Relaxed structures: I4/mmm K2HgO2(110) on Cmcm Ta3N5(001)

1 cell of K2HgO2(110) on 2 of Ta3N5(001), with [1-10] along [1-10]; the film is strained by +3.6% and +0.4% in the plane and −1.4% along its normal. The learned potential PET-MAD placed the film on the substrate, for up to three pairs of terminations. DFT then relaxed up to 6 Å on each side of the interface, with the rest of the substrate held and the rest of the film rigid, and the same atoms of each slab alone.

The interface (7 Hg, 14 K, 50 N, 14 O and 30 Ta atoms), relaxed in r2SCAN+rVV10:
115
Lattice="-1.937 5.1202 0 -5.811 -5.1202 0 0 0 56" pbc="T T F"
N -3.877 -3.101 6.765
N -1.94 2.02 6.765
Ta -5.814 -3.659 7.031
Ta -3.877 1.461 7.031
N -3.876 -0.303 7.487
N -1.939 4.817 7.487
Ta -3.875 -1.88 8.59
Ta -1.938 3.241 8.59
N -5.812 -2.613 8.7
N -3.875 2.507 8.7
N -3.872 -0.463 10.098
N -1.935 4.658 10.098
N -3.875 -3.133 10.502
N -1.938 1.987 10.502
Ta -5.809 -3.74 10.7
Ta -3.872 1.381 10.7
Ta -3.874 -1.368 11.912
Ta -1.937 3.752 11.912
N -5.811 -1.963 12.052
N -3.874 3.158 12.052
N -5.811 -4.639 12.52
N -3.874 0.482 12.52
Ta -5.811 -3.104 13.863
N -3.874 -2.426 13.863
Ta -3.874 2.016 13.863
N -1.937 2.694 13.863
N -5.811 -4.639 15.207
N -3.874 0.482 15.207
N -5.811 -1.963 15.675
N -3.874 3.158 15.675
Ta -3.874 -1.368 15.815
Ta -1.937 3.752 15.815
Ta -5.811 -3.752 17.048
Ta -3.874 1.368 17.048
N -3.874 -3.158 17.188
N -1.937 1.963 17.188
N -3.874 -0.482 17.655
N -1.937 4.639 17.655
N -5.811 -2.694 18.999
Ta -3.874 -2.016 18.999
N -3.874 2.426 18.999
Ta -1.937 3.104 18.999
N -3.874 -0.482 20.343
N -1.937 4.639 20.343
N -3.874 -3.158 20.811
N -1.937 1.963 20.811
Ta -5.811 -3.752 20.951
Ta -3.874 1.368 20.951
Ta -3.874 -1.368 22.184
Ta -1.937 3.752 22.184
N -5.811 -1.963 22.324
N -3.874 3.158 22.324
N -5.811 -4.639 22.791
N -3.874 0.482 22.791
Ta -5.811 -3.104 24.135
N -3.874 -2.426 24.135
Ta -3.874 2.016 24.135
N -1.937 2.694 24.135
N -5.811 -4.639 25.479
N -3.874 0.482 25.479
N -5.811 -1.963 25.947
N -3.874 3.158 25.947
Ta -3.874 -1.368 26.087
Ta -1.937 3.752 26.087
Ta -5.82 -3.731 27.295
Ta -3.866 1.384 27.297
N -3.876 -3.156 27.467
N -1.939 1.982 27.475
N -3.852 -0.473 27.918
N -1.945 4.658 27.918
N -5.82 -2.632 29.265
Ta -3.861 -1.957 29.316
N -3.871 2.451 29.267
Ta -1.964 3.22 29.362
N -3.909 -0.527 30.655
N -1.975 4.694 30.675
Ta -5.811 -3.726 30.974
Ta -3.888 1.273 30.989
N -3.852 -3.284 31.052
N -1.959 1.933 31.057
K -6.175 -0.584 32.935
O -5.718 -3.368 33.088
K -3.225 -1.641 33.085
O -3.873 1.143 33.12
Hg -1.888 1.467 33.426
K -5.255 -2.938 35.733
O -6.676 -0.592 35.693
Hg -2.771 3.976 35.712
O -2.742 -1.692 35.757
K -4.212 0.636 35.766
O -5.724 -3.168 38.407
K -3.183 -1.98 38.408
K -6.282 -0.326 38.407
O -3.746 0.859 38.404
Hg -1.831 1.413 38.41
K -5.314 -2.887 41.096
O -2.778 -1.701 41.093
O -6.693 -0.608 41.096
K -4.152 0.58 41.096
Hg -2.8 3.973 41.099
O -5.724 -3.168 43.784
K -3.183 -1.98 43.785
K -6.282 -0.326 43.784
O -3.746 0.859 43.782
Hg -1.831 1.413 43.787
K -5.322 -2.868 46.467
O -2.733 -1.815 46.507
O -6.734 -0.483 46.507
K -4.143 0.568 46.468
Hg -2.798 3.97 46.507
O -5.769 -3.023 49.148
O -3.684 0.725 49.145
Hg -1.823 1.414 49.148
K -3.207 -2.027 49.189
K -6.253 -0.274 49.185

The strained slab of I4/mmm K2HgO2(110) alone (7 Hg, 14 K and 14 O atoms), relaxed in r2SCAN+rVV10:
35
Lattice="-1.937 5.1202 0 -5.811 -5.1202 0 0 0 30.24" pbc="T T F"
K -3.229 -2.038 7.047
K -6.247 -0.277 7.048
O -5.785 -3.034 7.096
O -3.693 0.719 7.094
Hg -1.833 1.403 7.097
O -2.732 -1.819 9.717
O -6.741 -0.496 9.719
Hg -2.799 3.963 9.717
K -5.331 -2.876 9.754
K -4.143 0.561 9.753
O -5.722 -3.175 12.431
K -3.181 -1.987 12.431
K -6.281 -0.333 12.431
O -3.744 0.852 12.428
Hg -1.83 1.406 12.434
K -5.312 -2.893 15.119
O -2.776 -1.708 15.117
O -6.691 -0.615 15.119
K -4.15 0.573 15.12
Hg -2.798 3.966 15.122
O -5.722 -3.175 17.808
K -3.181 -1.987 17.809
K -6.281 -0.333 17.808
O -3.744 0.852 17.805
Hg -1.83 1.406 17.811
K -5.32 -2.875 20.49
O -2.731 -1.822 20.531
O -6.732 -0.491 20.531
K -4.141 0.561 20.491
Hg -2.796 3.963 20.531
O -5.768 -3.03 23.171
K -3.205 -2.034 23.213
K -6.251 -0.281 23.209
O -3.682 0.718 23.169
Hg -1.821 1.407 23.172
